Relaxed crystal structures

EuPb (P4/mmm), relaxed in PBE:
{"group": "P4/mmm", "cell": {"a": 3.693, "c": 4.655}, "sites": [["Eu", "1a", 0, 0, 0], ["Pb", "1d", 0.5, 0.5, 0.5]]}

Ca2Pb (Pnma), relaxed in PBE:
{"group": "Pnma", "cell": {"a": 7.896, "b": 5.181, "c": 9.7}, "sites": [["Ca", "4c", 0.6628, 0.25, 0.0706], ["Ca", "4c", 0.5213, 0.25, 0.6894], ["Pb", "4c", 0.2461, 0.25, 0.1072]]}

Cs3LiPb4 (Cmcm), relaxed in PBE:
{"group": "Cmcm", "cell": {"a": 13.056, "b": 13.953, "c": 8.646}, "sites": [["Li", "4a", 0, 0, 0], ["Cs", "8g", 0.2918, 0.334, 0.25], ["Cs", "4c", 0, 0.5462, 0.25], ["Pb", "8g", 0.1235, 0.1004, 0.25], ["Pb", "8f", 0, 0.2566, 0.0702]]}

Cs4Pb4Sn5 (I4mm), relaxed in PBE:
{"group": "I4mm", "cell": {"a": 11.268, "c": 9.964}, "sites": [["Cs", "8d", 0.2898, 0, 0.5], ["Sn", "2a", 0, 0, 0.2775], ["Pb", "8d", 0.2138, 0, 0.0903], ["Sn", "8c", 0.1351, 0.1351, 0.8352]]}

Rb4Pb4Sn5 (I4), relaxed in PBE:
{"group": "I4", "cell": {"a": 11.041, "c": 9.714}, "sites": [["Rb", "8c", 0.288, 0.0435, 0.5], ["Sn", "2a", 0, 0, 0.2771], ["Pb", "8c", 0.2144, 0.0524, 0.0864], ["Sn", "8c", 0.1062, 0.1612, 0.8231]]}

Cs4Sn9 (I4mm), no spin, relaxed in PBE:
{"group": "I4mm", "cell": {"a": 11.187, "c": 9.834}, "sites": [["Cs", "8d", 0.2956, 0, 0], ["Sn", "2a", 0, 0, 0.2205], ["Sn", "8c", 0.1364, 0.1364, 0.661], ["Sn", "8d", 0.2072, 0, 0.4103]]}

Cs4Pb4Sn5 (Cm), relaxed in PBE:
{"group": "Cm", "cell": {"a": 9.888, "b": 15.816, "c": 9.196, "beta": 119.7}, "sites": [["Cs", "4b", 0.1485, 0.1486, 0.297], ["Cs", "4b", 0.874, 0.1478, 0.6875], ["Sn", "4b", 0.696, 0.105, 0.1899], ["Sn", "4b", 0.5036, 0.1042, 0.7797], ["Sn", "2a", 0.2255, 0, 0.7156], ["Pb", "2a", 0.798, 0, -0.0159], ["Pb", "2a", 0.487, 0, 0.2818], ["Pb", "4b", 0.345, 0.1409, -0.0098]]}

Ba3Pb5 (Cmcm), relaxed in PBE:
{"group": "Cmcm", "cell": {"a": 11.378, "b": 9.232, "c": 11.565}, "sites": [["Ba", "4c", 0, 0.6367, 0.25], ["Ba", "8e", 0.2063, 0, 0], ["Pb", "4c", 0, 0.0401, 0.25], ["Pb", "8f", 0, 0.3039, 0.4451], ["Pb", "8g", 0.2009, 0.2875, 0.25]]}
